Relaxed structures: amorphous Ge30As15Se55

A learned potential made each cell by melting and quenching, and DFT then relaxed it at 0 K.

A cell of the glass, with its volume free (As14Ge29Se53), relaxed in r2SCAN+rVV10:
96
Lattice="14.0097 0 0 0 14.0097 0 0 0 14.0097" pbc="T T T"
Ge 13.882 5.687 0.049
Se 8.224 12.1 0.381
Se 13.434 3.355 0.486
Ge 13.187 9.35 0.532
Ge 4.428 10.366 0.613
Se 9.874 4.942 0.772
Se 12.149 7.209 0.778
Ge 3.798 12.768 0.761
Se 4.055 2.763 0.879
Se 7.519 8.08 0.863
Ge 6.356 1.809 1.012
Se 1.555 13.542 0.993
Ge 2.446 8.074 1.216
Se 1.754 5.848 1.527
Se 11.465 10.663 1.53
Ge 11.472 3.5 1.791
Se 10.375 1.368 2.026
Se 0.983 9.782 1.999
Se 7.143 3.774 2.692
Se 4.134 9.097 2.74
Se 5.002 13.279 2.727
As 6.504 8.14 3.034
Ge 3.847 2.966 3.194
Ge 1.595 13.964 3.357
Se 4.193 5.431 3.545
Ge 8.872 2.346 3.564
Se 6.842 10.402 3.795
Se 13.38 13.269 3.877
Se 1.708 2.276 3.968
Se 9.772 7.995 3.988
Ge 11.832 4.009 4.242
Se 12.755 6.24 4.339
As 3.3 12.412 4.266
Ge 5.906 2.549 4.47
Se 7.517 0.73 4.627
Se 9.962 12.014 4.608
As 1.541 7.878 4.865
Ge 8.873 9.946 4.925
Se 9.647 3.986 5.103
Se 12.787 9.59 5.396
As 0.834 5.638 5.515
Ge 4.63 5.938 5.846
As 13.068 2.673 5.956
Ge 11.161 7.566 6.048
As 4.364 13.884 5.972
Ge 11.544 11.536 6.325
As 13.12 13.464 6.316
Se 11.319 1.094 6.393
Se 4.218 8.2 6.351
Se 6.839 5.458 6.534
Se 1.514 11.314 6.666
As 5.81 3.282 6.872
As 0.692 9.029 6.862
Se 3.563 4.174 7.022
Se 2.619 0.817 7.328
Se 8.653 9.46 7.268
As 5.188 12.029 7.397
Se 0.315 5.803 7.879
Ge 12.651 4.071 7.982
Se 10.468 4.929 8.355
As 10.376 10.724 8.378
Ge 3.052 11.408 8.53
As 5.268 8.525 8.648
Se 5.975 13.636 8.99
Se 9.258 12.706 9.272
Ge 3.795 0.534 9.42
Se 12.701 8.292 9.431
Se 3.124 9.276 9.522
Se 12.977 12.113 9.544
Se 7.501 3.713 9.646
Se 4.698 6.496 9.72
Se 13.211 2.634 9.819
As 10.933 1.841 9.983
Se 2.538 12.796 10.399
Se 8.546 7.227 10.518
Ge 11.219 13.43 10.47
Se 4.072 2.516 10.67
Ge 6.717 5.743 10.696
Ge 10.405 5.652 10.756
Ge 12.469 10.127 10.872
As 6.444 2.069 11.006
Ge 12.268 7.187 11.634
Se 6.547 10.281 11.634
Se 0.363 5.895 11.79
Se 10.228 9.894 11.76
Ge 7.105 12.708 11.958
Se 10.375 1.963 12.331
Ge 9.312 4.082 12.482
Se 0.156 10.123 12.532
Se 5.697 5.315 12.793
Se 11.72 13.171 12.848
Se 5.04 13.77 13.022
Ge 6.992 3.337 13.089
Se 3.502 8.665 13.198
Ge 10.412 11.386 13.56
Ge 6.785 10.153 13.963

A cell of the glass, with its volume free (As16Ge31Se57), relaxed in r2SCAN+rVV10:
104
Lattice="14.3593 0 0 0 14.3593 0 0 0 14.3593" pbc="T T T"
Ge 6.859 8.024 0.025
Se 11.549 14.299 0.032
Se 10.252 6.685 0.066
Ge 13.857 13.725 0.116
Se 5.867 2.677 0.574
As 7.715 13.625 0.597
As 9.155 8.742 0.827
Se 0.537 9.257 0.759
As 3.508 13.713 0.916
Ge 12.679 10.215 1.155
Se 6.497 11.583 1.203
As 9.135 4.742 1.27
Se 2.265 5.2 1.596
As 2.425 1.481 1.665
Se 5.312 8.03 1.837
Se 0.229 12.582 2.065
Se 8.147 0.348 2.67
Se 11.062 4.634 2.707
Ge 6.435 2.038 2.83
As 0.302 5.54 2.876
Se 12.379 8.571 2.931
As 4.901 13.394 2.962
Ge 0.735 0.366 3.096
Se 9.774 11.402 3.143
Se 13.019 1.559 3.206
Ge 7.453 11.103 3.352
Ge 6.702 8.783 3.629
Se 3.421 11.653 3.648
Se 8.734 7.514 3.757
Se 4.5 1.326 4.049
Se 7.331 3.965 3.96
Ge 10.424 9.289 4.087
Se 0.764 3.651 4.361
Ge 9.693 3.92 4.525
Se 1.032 7.139 4.624
Se 4.482 5.326 4.72
Se 9.988 1.661 5.153
Se 1.598 0.117 5.259
Se 6.78 12.249 5.337
Ge 12.289 1.129 5.438
Ge 2.192 5.201 5.355
Se 0.475 10.616 5.44
Se 5.218 8.674 5.489
Ge 4.731 11.019 5.538
Se 12.138 13.138 5.737
Se 12.103 6.165 5.854
Ge 0.122 12.868 6.157
As 9.817 5.661 6.332
Se 10.683 9.812 6.336
Ge 4.735 4.891 7.045
Ge 12.486 8.269 7.14
Se 13.275 2.101 7.39
Se 2.462 4.268 7.515
Ge 1.68 10.281 7.459
Se 3.622 11.709 7.543
Se 6.244 3.221 7.581
Se 8.845 0.191 7.754
Se 2.252 8.016 7.811
Se 10.103 4.01 8.057
Ge 0.273 13.098 8.596
As 6.687 14.01 8.621
Ge 5.25 6.618 8.817
Ge 8.558 8.785 8.819
Ge 12.793 0.348 8.996
Se 0.127 10.831 9.196
Se 7.574 6.54 9.251
Se 10.935 7.871 9.334
As 3.941 8.631 9.443
Se 6.763 11.783 9.39
Ge 10.437 13.813 9.36
Ge 4.931 2.7 9.648
Ge 11.067 5.508 9.586
Se 10.746 11.508 9.634
Se 2.208 13.965 9.611
Se 13.484 5.357 9.725
As 2.26 5.649 10.446
Se 4.62 5.093 10.635
Ge 7.123 0.616 10.851
Ge 8.649 11.684 11.041
Se 13.808 1.12 11.052
Se 6.946 2.888 11.161
Se 0.597 8.482 11.416
Ge 8.532 8.975 11.545
Se 9.324 14.243 11.55
Se 10.045 4.688 11.566
As 2.874 7.757 11.64
As 12.054 2.566 11.749
As 13.711 4.441 11.941
Ge 2.201 13.344 12.097
Se 5.437 13.828 12.133
As 1.74 4.084 12.269
Ge 8.828 6.57 12.348
Se 6.325 9.333 12.469
Se 3.199 11.014 12.539
Se 14.09 12.26 12.505
Ge 1.057 10.233 13.001
Se 10.04 9.884 13.304
Se 6.881 5.782 13.504
Se 13.329 5.78 13.814
Ge 1.487 6.205 13.827
Se 0.741 1.38 14.192
Se 9.465 2.785 14.226
Ge 5.568 0.37 14.339
As 11.866 2.349 14.279

A cell of the glass, with its volume free (As14Ge29Se53), relaxed in r2SCAN+rVV10:
96
Lattice="13.9804 0 0 0 13.9804 0 0 0 13.9804" pbc="T T T"
Se 9.837 2.805 0.179
Ge 4.938 4.234 0.163
Se 12.935 8.697 0.318
Ge 11.486 11.109 0.334
Se 13.01 5.172 0.363
Ge 3.079 10.654 0.665
Se 9.903 13.287 0.716
As 8.406 11.398 0.765
Se 9.565 6.793 0.933
Se 3.16 5.455 1.18
Se 6.829 4.595 1.537
Ge 4.36 7.461 1.602
Ge 0.35 12.543 1.784
Se 2.846 12.728 1.777
Se 6.686 1.101 2.094
Se 2.522 8.868 2.113
Ge 13.879 1.055 2.369
Se 9.336 9.989 2.548
Se 2.022 1.97 2.852
Se 11.928 2.297 3.093
Se 13.854 10.697 3.341
Se 5.899 11.049 3.525
Se 5.701 7.472 3.605
As 8.236 1.996 3.677
Ge 6.463 13.354 3.69
Se 4.502 3.877 4.066
As 8.056 10.569 4.466
Ge 1.915 3.629 4.747
Se 8.619 13.115 4.687
Ge 4.408 6.121 5.041
Ge 6.355 2.584 5.079
Se 2.063 6.547 5.297
Ge 1.175 11.092 5.267
Se 1.95 13.32 5.275
Ge 12.002 1.962 5.423
Se 9.804 5.961 5.392
Se 5.237 0.444 5.547
Se 3.375 9.999 5.695
Se 12.278 13.658 5.887
Se 9.88 2.039 6.518
Se 13.433 3.51 6.499
Se 11.791 10.441 6.517
Se 2.868 2.606 6.823
Ge 9.034 4.215 6.795
Ge 0.39 13.893 6.987
Se 6.715 3.783 7.095
As 2.848 8.03 7.121
Ge 7.32 13.733 7.113
Se 5.001 6.943 7.21
Se 6.467 11.333 7.176
As 0.076 10.224 7.32
Ge 10.273 6.923 7.565
Ge 3.918 11.789 7.604
As 9.002 9.057 7.672
Se 12.613 7.102 7.893
As 0.842 2.156 7.997
Se 9.909 12.556 8.488
As 10.852 10.311 8.739
Se 0.499 12.161 8.655
Se 9.472 5.153 8.909
Se 5.036 0.324 8.993
Ge 6.444 10.602 9.476
Se 7.7 8.576 9.635
Se 4.111 10.262 9.633
As 4.723 3.753 10.107
Se 12.094 1.145 10.152
Se 8.508 1.675 10.207
As 13.961 4.399 10.161
Ge 13.008 6.68 10.231
Ge 6.15 1.788 10.496
Se 0.554 8.393 10.562
Ge 9.106 13.313 10.629
Se 1.989 0.747 10.859
As 11.771 3.401 10.855
Ge 4.069 13.211 11.105
Se 7.125 12.069 11.266
Se 10.915 6.975 11.367
Ge 2.979 2.772 11.574
Se 7.859 5.22 11.756
Se 4.559 7.382 11.845
Ge 5.501 5.176 11.963
Se 12.4 12.029 12.036
Se 1.439 4.524 12.064
As 10.957 13.978 12.245
Se 5.621 0.82 12.726
Se 1.712 10.58 12.694
Ge 1.122 8.096 12.988
Se 9.558 10.104 13.107
Ge 0.514 12.918 13.138
Ge 12.038 3.276 13.316
Ge 11.577 6.913 13.661
As 5.891 8.156 13.725
As 3.838 2.055 13.787
Se 5.306 10.455 13.784
Se 13.577 1.5 13.924
Ge 8.609 4.839 13.976

A cell of the glass, with its volume free (As16Ge31Se57), relaxed in r2SCAN+rVV10:
104
Lattice="14.4045 0 0 0 14.4045 0 0 0 14.4045" pbc="T T T"
Ge 13.325 7.451 0.043
Se 9.613 0.696 0.146
Se 10.723 4.139 0.173
Se 6.483 6.919 0.225
Se 5.216 13.532 0.166
Se 0.334 5.358 0.294
Se 11.659 11.9 0.432
Ge 5.938 11.176 0.483
Ge 1.59 9.122 1.298
As 4.348 1.805 1.358
Se 13.37 1.956 1.492
Se 3.17 7.43 1.722
Se 2.312 11.315 1.717
Ge 1.224 1.725 1.92
Se 9.596 8.78 1.893
Ge 10.268 11.04 2.128
Se 13.878 8.727 2.181
Se 2.803 3.454 2.365
Se 8.214 12.245 2.405
Ge 9.177 14.396 2.374
Se 12.195 5.819 2.525
Ge 6.623 6.857 2.59
Se 7.469 1.575 2.777
Se 8.725 5.821 3.196
Ge 0.252 5.995 3.209
Ge 4.005 0.347 3.4
As 6.464 9.187 3.443
Se 1.665 14.392 3.491
Se 11.162 0.104 3.684
Se 5.284 5.24 3.791
Ge 3.311 11.094 3.919
Se 5.067 12.664 3.935
Ge 11.916 3.579 4.131
Ge 10.156 8.782 4.258
Se 11.288 10.904 4.258
Ge 11.803 7.014 4.572
Se 4.325 9.03 4.574
Se 14.333 3.755 4.701
Ge 7.333 5.158 5.014
Ge 7.074 1.432 5.107
Se 4.732 1.65 5.343
Se 1.362 11.191 5.298
Ge 7.946 8.693 5.417
Se 13.962 7.372 5.516
Ge 10.453 0.129 5.981
Se 11.012 5.291 5.969
Se 8.042 3.261 6.223
Se 8.137 14.019 6.268
Se 0.641 0.681 6.512
Se 11.499 2.176 6.715
Ge 13.547 5.112 6.744
Se 7.408 6.77 6.721
Ge 1.532 12.918 6.977
Se 7.554 10.229 7.124
Se 11.552 9.435 7.259
Se 3.805 13.041 7.546
Se 11.718 13.125 7.475
Se 2.133 4.956 7.674
Ge 13.052 0.725 7.848
As 3.767 10.637 7.843
Ge 9.807 11.131 7.765
As 1.261 8.398 8.176
As 3.069 2.924 8.533
As 3.296 6.959 8.518
Se 0.258 11.812 8.657
As 5.339 3.751 8.848
Ge 12.104 8.463 9.346
Se 9.526 3.253 9.44
As 11.284 4.907 9.453
Se 5.439 10.302 9.493
Se 14.11 7.162 9.554
As 1.956 10.368 9.574
Se 5.96 1.637 9.753
Se 10.231 7.067 9.911
Se 13.309 1.506 10.054
Ge 10.172 11.08 10.418
Se 2.53 2.637 10.937
Ge 5.13 5.107 10.93
Se 7.131 6.361 10.905
Se 3.257 6.614 10.877
Ge 13.238 13.543 10.926
Se 12.332 10.114 11.002
Se 3.18 13.447 11.005
Ge 5.006 11.892 11.204
Se 10.517 13.388 11.326
Se 6.997 13.143 11.355
As 4.36 1.22 11.573
As 8.939 2.64 11.642
As 12.132 4.86 11.743
Se 8.709 9.837 11.89
Ge 8.37 4.935 12.365
As 11.268 2.771 12.669
Se 4.971 3.943 13.033
Se 4.413 10.436 12.996
As 10.433 6.084 13.062
Ge 7.761 11.639 13.136
Se 13.89 13.962 13.252
Ge 13.796 1.945 13.371
Se 1.2 8.609 13.374
Ge 9.853 12.903 13.603
Ge 3.037 12.733 13.742
As 2.341 6.474 14.03
Se 2.485 1.096 14.348
As 6.913 4.576 14.323

A cell of the glass, with its volume free (As14Ge29Se53), relaxed in r2SCAN+rVV10:
96
Lattice="14.0744 0 0 0 14.0744 0 0 0 14.0744" pbc="T T T"
Se 11.406 13.116 0.022
Se 0.852 5.602 0.063
Se 3.055 10.176 0.189
Se 3.247 0.086 0.324
Se 6.498 8.044 0.442
As 11.916 10.791 0.395
Se 9.359 1.949 0.487
Se 4.434 3.918 0.708
Se 6.332 12.386 0.65
Ge 8.43 9.42 1.144
As 13.429 2.236 1.345
Ge 11.174 3.303 1.352
Ge 4.636 9.003 1.542
Se 10.046 7.784 1.937
Ge 12.615 14.019 1.907
Ge 4.853 13.683 2.029
Se 0.478 12.647 2.148
As 2.988 7.313 2.362
Ge 4.547 5.433 2.495
Se 14.035 9.025 2.556
Se 6.134 1.495 2.711
Se 6.731 5.976 3.228
As 7.821 10.864 3.181
Se 11.076 11.303 3.328
Se 10.236 4.058 3.408
Ge 5.419 10.391 3.382
Se 14.026 5.404 3.547
Ge 13.457 11.115 3.615
Se 4.001 12.277 3.733
Ge 10.446 9.026 3.892
As 11.502 0.313 4.1
Se 3.509 4.052 4.234
Ge 13.758 7.604 4.416
Se 13.27 1.978 4.601
Ge 12.251 4.206 4.623
Ge 5.202 2.221 4.768
Ge 3.332 7.638 4.792
Se 8.353 9.303 4.921
Se 4.973 9.23 5.421
As 6.531 5.669 5.583
Se 11.706 7.91 5.562
Se 6.92 13.209 5.704
Se 7 3.329 5.855
Se 14.005 11.504 5.856
Se 3.724 0.99 6.011
As 4.075 5.568 6.011
Se 1.349 8.228 5.99
Ge 12.338 13.275 6.347
Se 11.95 4.696 6.848
Se 10.477 11.61 6.76
Se 9.754 1.193 7.186
Ge 12.848 2.272 7.235
Ge 8.748 13.073 7.173
Ge 5.167 13.525 7.432
Se 1.154 2.708 7.688
Se 4.177 10.08 8.484
Se 7.816 8.834 8.648
Se 5.53 5.125 8.924
Se 2.06 6.406 8.86
Se 6.143 1.528 9
Ge 8.488 1.989 8.963
Se 9.052 4.278 9.094
Se 7.5 12.504 9.206
Se 13.42 8.492 9.265
As 1.393 12.288 9.3
Se 12.981 0.511 9.567
As 0.856 1.914 9.901
Ge 9.457 7.292 9.925
Ge 5.609 8.546 9.884
Se 2.579 0.131 10.158
Se 11.769 11.715 10.167
Ge 3.678 5.53 10.323
As 2.835 10.534 10.42
Ge 8.552 10.599 10.399
Ge 7.219 4.792 10.562
Se 13.104 5.033 10.561
As 0.554 6.947 10.661
Ge 6.82 0.16 11.042
Se 9.367 0.884 10.979
Ge 12.395 9.642 11.082
As 4.669 12.065 11.14
As 13.755 12.79 11.08
Se 3.15 3.518 11.495
Se 7.869 6.682 11.726
Se 6.296 10.323 11.726
Se 10.558 8.422 12.015
Se 4.014 6.965 12.179
Se 6.848 3.149 12.259
As 9.279 2.95 12.398
Ge 13.3 4.436 12.833
Se 13.767 10.109 12.908
Se 13.361 2.073 13.02
Ge 9.65 10.576 13.186
Ge 3.006 5.072 13.283
Ge 4.236 12.131 13.562
Se 11.382 5.213 14.011

A cell of the glass, with its volume free (As16Ge31Se57), relaxed in r2SCAN+rVV10:
104
Lattice="14.3787 0 0 0 14.3787 0 0 0 14.3787" pbc="T T T"
Se 0.533 3.041 0.027
Se 5.335 8.639 0.031
Se 1.52 8.878 0.085
Se 5.712 13.459 0.058
Ge 2.526 1.909 0.409
Se 11.147 2.127 0.541
As 2.148 6.456 0.487
As 8.233 11.146 0.537
Se 12.034 10.928 0.826
As 10.123 9.483 0.928
Se 11.273 5.994 1.366
Se 2.606 14.196 1.409
Se 3.982 3.428 1.577
As 11.094 0.041 1.788
Se 7.453 7.293 1.957
Ge 11.158 3.757 2.28
Se 0.734 5.839 2.342
Se 3.253 11.199 2.307
Ge 9.345 6.168 2.724
Se 4.137 7.392 2.888
As 13.2 0.4 3.107
Ge 12.802 10.984 3.072
Se 0.015 12.7 3.11
Se 9.002 3.912 3.288
Ge 5.959 5.719 3.284
Se 14.072 8.977 3.389
Ge 9.574 9.727 3.371
As 7.127 10.191 3.724
Se 7.557 12.54 3.695
Se 9.897 0.775 3.778
Ge 3.664 2.562 3.776
Se 12.895 3.801 3.887
Ge 2.384 6.263 4.011
Se 5.759 1.592 4.297
Ge 3.949 10.066 4.261
Se 1.942 1.027 4.37
Se 10.232 7.601 4.54
Se 10.97 11.259 4.558
As 11.778 0.141 5.147
As 1.163 9.618 5.186
Se 3.242 4.397 5.254
Ge 12.203 2.498 5.767
Se 6.964 5.904 5.797
Ge 4.417 12.199 5.789
Ge 6.822 12.911 5.95
As 1.467 7.309 6.081
As 6.947 9.649 6.195
Ge 3.071 14.264 6.168
Ge 8.458 7.704 6.291
Se 10.15 3.527 6.483
As 5.995 2.222 6.607
Se 12.652 8.218 6.773
As 13.703 10.35 6.827
Se 7.709 0.546 6.872
Se 14.223 2.921 6.958
Se 3.651 7.907 6.953
Se 8.172 11.387 7.244
Se 1.108 13.503 7.341
Ge 4.864 5.717 7.519
Se 3.984 1.472 7.705
Se 4.385 11.395 8.079
Se 9.393 7.243 8.439
Se 12.259 0.155 8.798
Ge 10.14 2.934 8.758
Ge 11.412 8.515 8.785
Se 0.692 9.939 8.814
Ge 2.223 11.944 8.77
Ge 13.411 2.283 9.085
Se 2.166 5.716 9.299
Se 5.927 7.189 9.3
Se 11.353 10.827 9.285
As 9.989 0.559 9.357
Se 8.019 3.617 9.579
Ge 3.442 7.864 9.702
Se 11.931 3.922 9.934
Se 4.837 3.58 10.228
Se 0.839 2.04 10.543
Se 6.417 0.051 10.617
Se 12.392 7.293 10.595
Ge 13.409 10.997 10.586
Ge 0.156 13.493 10.832
Se 2.412 12.305 11.073
Ge 6.091 5.59 11.214
As 2.621 4.677 11.4
Se 6.248 10.949 11.444
Se 10.112 1.063 11.732
Ge 5.503 1.877 11.813
Ge 8.776 3.042 11.808
As 0.97 8.254 12.138
As 12.978 9.02 12.139
Se 4.035 6.429 12.331
Se 8.595 8.089 12.312
Se 3.289 1.344 12.517
Ge 6.893 12.981 12.479
Ge 13.533 1.888 12.605
Se 9.864 4.923 12.622
Se 0.58 5.959 12.982
Ge 7.127 9.676 13.244
Se 14.007 13.888 13.174
Ge 7.73 6.003 13.298
Se 9.151 12.723 13.318
Se 6.997 2.718 13.41
Ge 3.376 13.238 13.609
Ge 3.66 10.431 14.36
